Relaxed structures from a DFT study of the recoil ejection of Br from the surface of initially bare Mo(110), then modified (added Br: 4.8 per nm²)

They can include metastable forms, forms that only their symmetry keeps from distorting, and reference structures, such as a clean host or a free molecule. Many lattices were held, and may come from another functional. Learned potentials proposed many of the starting structures, and made any amorphous part.

A slab (4 Br and 60 Mo atoms), relaxed in r2SCAN with the first 24 atoms held:
64
Lattice="10.4275 0 0 -3.7918 8.0437 0 0 0 24.9" pbc="T T F"
Mo 1.422 0.67 2
Mo 6.636 0.67 2
Mo -0.948 2.011 2
Mo 4.266 2.011 2
Mo 1.896 3.352 2
Mo 7.11 3.352 2
Mo -0.474 4.692 2
Mo 4.74 4.692 2
Mo -2.844 6.033 2
Mo 2.37 6.033 2
Mo 0 7.373 2
Mo 5.214 7.373 2
Mo 0 0 4.223
Mo 5.214 0 4.223
Mo 2.844 1.341 4.223
Mo 8.058 1.341 4.223
Mo 0.474 2.681 4.223
Mo 5.688 2.681 4.223
Mo -1.896 4.022 4.223
Mo 3.318 4.022 4.223
Mo 0.948 5.363 4.223
Mo 6.162 5.363 4.223
Mo -1.422 6.703 4.223
Mo 3.792 6.703 4.223
Mo 4.271 2.008 6.447
Mo 9.475 2.011 6.448
Mo 1.9 3.351 6.448
Mo 7.105 3.354 6.447
Mo -2.839 6.03 6.447
Mo 2.366 6.033 6.448
Mo -0.005 7.376 6.447
Mo 5.218 7.373 6.448
Mo 1.419 0.67 6.451
Mo 6.638 0.671 6.451
Mo -0.471 4.693 6.451
Mo 4.737 4.692 6.451
Mo 5.219 0.007 8.692
Mo 2.839 1.333 8.691
Mo 8.065 1.359 8.668
Mo 0.474 2.681 8.695
Mo 5.688 2.681 8.661
Mo -1.891 4.029 8.692
Mo 3.31 4.003 8.668
Mo 0.955 5.381 8.668
Mo 6.157 5.355 8.691
Mo -1.422 6.703 8.661
Mo 3.792 6.703 8.695
Mo 6.628 8.025 8.668
Mo 1.463 0.664 10.827
Mo 6.594 0.677 10.827
Mo 9.499 1.947 10.809
Mo 4.257 2.049 10.812
Mo 7.119 3.313 10.812
Mo 1.877 3.415 10.809
Mo -0.516 4.699 10.827
Mo 4.781 4.685 10.827
Mo 2.389 5.969 10.809
Mo -2.853 6.071 10.812
Mo 0.009 7.335 10.812
Mo 5.195 7.437 10.809
Br 2.518 1.989 12.953
Br -1.57 3.373 12.953
Br 5.836 6.011 12.953
Br 1.748 7.395 12.953
